Relaxed structures: MnBiO4

Films of MnBiO4 with (110) faces were cut to different thicknesses. Each has the bulk's composition, and bare surfaces. Indices refer to the conventional cell of the ordered crystal (I41/amd). The in-plane lattice was held at the bulk's, and all atoms relaxed.

MnBiO4 (I41/amd), spin-polarized, relaxed in r2SCAN:
{"group": "I4_1/amd", "origin": 2, "cell": {"a": 7.243, "c": 6.387}, "sites": [["Bi", "4b", 0, 0.25, 0.375], ["Mn", "4a", 0, 0.25, 0.875], ["O", "16h", 0, 0.0727, 0.7019]]}

MnBiO4 (I41/amd), spin-polarized, relaxed in PBEsol:
{"group": "I4_1/amd", "origin": 2, "cell": {"a": 7.22, "c": 6.376}, "sites": [["Bi", "4b", 0, 0.25, 0.375], ["Mn", "4a", 0, 0.25, 0.875], ["O", "16h", 0, 0.0738, 0.699]]}

MnBiO4 (I41/amd), spin-polarized, relaxed in r2SCAN+rVV10:
{"group": "I4_1/amd", "origin": 2, "cell": {"a": 7.204, "c": 6.381}, "sites": [["Bi", "4b", 0, 0.25, 0.375], ["Mn", "4a", 0, 0.25, 0.875], ["O", "16h", 0, 0.072, 0.7017]]}

The (110) surface of MnBiO4 (I41/amd), 5.1 Å film, spin-polarized, relaxed in r2SCAN:
12
Lattice="6.0355 -0.0045 0 -2.6524 5.4214 0 0 0 17.3513" pbc="T T F"
O 4.91 1.341 6.527
O -1.527 4.076 6.527
Mn -1.326 2.711 7.394
Bi 3.018 -0.002 7.58
O 3.269 2.209 8.313
O 0.114 3.208 8.313
O 1.44 0.497 9.038
O 1.943 4.92 9.038
Bi 1.692 2.708 9.772
Mn 0 0 9.957
O -0.2 1.365 10.824
O 3.583 4.052 10.824

The (110) surface of MnBiO4 (I41/amd), 5.1 Å film, spin-polarized, relaxed in PBEsol:
12
Lattice="6.0186 -0.0003 0 -2.6413 5.4081 0 0 0 17.3513" pbc="T T F"
O 4.821 1.313 6.502
O -1.444 4.094 6.502
Mn -1.321 2.704 7.357
Bi 3.009 0 7.591
O 3.251 2.221 8.273
O 0.126 3.186 8.273
O 1.447 0.482 9.078
O 1.931 4.926 9.078
Bi 1.689 2.704 9.76
Mn 0 0 9.994
O -0.123 1.39 10.849
O 3.501 4.018 10.849

The (110) surface of MnBiO4 (I41/amd), 5.1 Å film, spin-polarized, relaxed in r2SCAN+rVV10:
12
Lattice="6.0109 0.008 0 -2.6305 5.4048 0 0 0 17.3513" pbc="T T F"
O 4.906 1.345 6.539
O -1.525 4.068 6.539
Mn -1.315 2.702 7.404
Bi 3.005 0.004 7.572
O 3.258 2.208 8.318
O 0.123 3.205 8.318
O 1.438 0.503 9.033
O 1.942 4.91 9.033
Bi 1.69 2.706 9.779
Mn 0 0 9.948
O -0.21 1.365 10.812
O 3.591 4.048 10.812

The (110) surface of MnBiO4 (I41/amd), 7.7 Å film, spin-polarized, relaxed in r2SCAN:
18
Lattice="6.0355 -0.0045 0 -2.6524 5.4214 0 0 0 19.9038" pbc="T T F"
O 4.928 1.332 6.506
O -1.545 4.085 6.506
Mn -1.326 2.711 7.352
Bi 3.018 -0.002 7.631
O 3.337 2.199 8.3
O 0.046 3.218 8.3
O 1.432 0.506 9.088
O 1.951 4.911 9.088
Mn 0 0 9.952
Bi 1.692 2.708 9.952
O -0.174 1.508 10.815
O 3.557 3.909 10.815
O 2.872 1.453 11.604
O 0.512 3.964 11.604
Bi -1.326 2.711 12.272
Mn 3.018 -0.002 12.552
O 4.349 0.404 13.398
O -0.966 5.013 13.398

The (110) surface of MnBiO4 (I41/amd), 7.7 Å film, spin-polarized, relaxed in PBEsol:
18
Lattice="6.0186 -0.0003 0 -2.6413 5.4081 0 0 0 19.9038" pbc="T T F"
O 4.873 1.319 6.491
O -1.496 4.089 6.491
Mn -1.321 2.704 7.339
Bi 3.009 0 7.624
O 3.318 2.215 8.279
O 0.059 3.193 8.279
O 1.427 0.504 9.093
O 1.95 4.904 9.093
Mn 0 0 9.952
Bi 1.689 2.704 9.952
O -0.174 1.504 10.811
O 3.551 3.904 10.811
O 2.843 1.454 11.625
O 0.534 3.954 11.625
Bi -1.321 2.704 12.279
Mn 3.009 0 12.565
O 4.331 0.45 13.413
O -0.953 4.957 13.413

The (110) surface of MnBiO4 (I41/amd), 7.7 Å film, spin-polarized, relaxed in r2SCAN+rVV10:
18
Lattice="6.0109 0.008 0 -2.6305 5.4048 0 0 0 19.9038" pbc="T T F"
O 4.922 1.335 6.519
O -1.542 4.077 6.519
Mn -1.315 2.702 7.363
Bi 3.005 0.004 7.63
O 3.326 2.199 8.308
O 0.055 3.213 8.308
O 1.431 0.507 9.091
O 1.949 4.906 9.091
Mn 0 0 9.952
Bi 1.69 2.706 9.952
O -0.173 1.508 10.813
O 3.553 3.905 10.813
O 2.864 1.459 11.595
O 0.517 3.954 11.595
Bi -1.315 2.702 12.274
Mn 3.005 0.004 12.541
O 4.34 0.404 13.384
O -0.96 5.009 13.384

The (110) surface of MnBiO4 (I41/amd), 10.2 Å film, spin-polarized, relaxed in r2SCAN:
24
Lattice="6.0355 -0.0045 0 -2.6524 5.4214 0 0 0 22.4563" pbc="T T F"
O 4.926 1.335 6.517
O -1.543 4.082 6.517
Mn -1.326 2.711 7.368
Bi 3.018 -0.002 7.603
O 3.323 2.198 8.309
O 0.06 3.219 8.309
O 1.435 0.495 9.049
O 1.949 4.922 9.049
Mn 0 0 9.919
Bi 1.692 2.708 9.92
O -0.146 1.421 10.815
O 3.529 3.996 10.815
O 2.871 1.418 11.641
O 0.512 3.999 11.641
Mn 3.018 -0.002 12.537
Bi -1.326 2.711 12.536
O 4.452 0.493 13.407
O -1.069 4.924 13.407
O 0.305 2.201 14.148
O 3.078 3.216 14.148
Bi 0 0 14.854
Mn 1.692 2.708 15.088
O 1.908 1.337 15.94
O 1.475 4.08 15.94

The (110) surface of MnBiO4 (I41/amd), 10.2 Å film, spin-polarized, relaxed in PBEsol:
24
Lattice="6.0186 -0.0003 0 -2.6413 5.4081 0 0 0 22.4563" pbc="T T F"
O 4.872 1.323 6.501
O -1.495 4.085 6.501
Mn -1.321 2.704 7.354
Bi 3.009 0 7.605
O 3.307 2.213 8.288
O 0.07 3.195 8.288
O 1.426 0.498 9.06
O 1.952 4.91 9.06
Mn 0 0 9.933
Bi 1.689 2.704 9.924
O -0.137 1.427 10.822
O 3.514 3.98 10.822
O 2.872 1.427 11.634
O 0.505 3.98 11.634
Mn 3.009 0 12.523
Bi -1.321 2.704 12.533
O 4.435 0.498 13.397
O -1.058 4.91 13.397
O 0.298 2.213 14.168
O 3.079 3.195 14.168
Bi 0 0 14.851
Mn 1.689 2.704 15.102
O 1.863 1.323 15.955
O 1.514 4.085 15.955

The (110) surface of MnBiO4 (I41/amd), 10.2 Å film, spin-polarized, relaxed in r2SCAN+rVV10:
24
Lattice="6.0109 0.008 0 -2.6305 5.4048 0 0 0 22.4563" pbc="T T F"
O 4.921 1.339 6.538
O -1.54 4.074 6.538
Mn -1.315 2.702 7.387
Bi 3.005 0.004 7.61
O 3.313 2.199 8.325
O 0.068 3.214 8.325
O 1.435 0.497 9.061
O 1.946 4.916 9.061
Mn 0 0 9.925
Bi 1.69 2.706 9.934
O -0.144 1.422 10.82
O 3.524 3.99 10.82
O 2.862 1.426 11.636
O 0.519 3.986 11.636
Mn 3.005 0.004 12.531
Bi -1.315 2.702 12.522
O 4.44 0.501 13.395
O -1.06 4.912 13.395
O 0.307 2.195 14.131
O 3.073 3.218 14.131
Bi 0 0 14.846
Mn 1.69 2.706 15.07
O 1.915 1.335 15.919
O 1.465 4.078 15.919
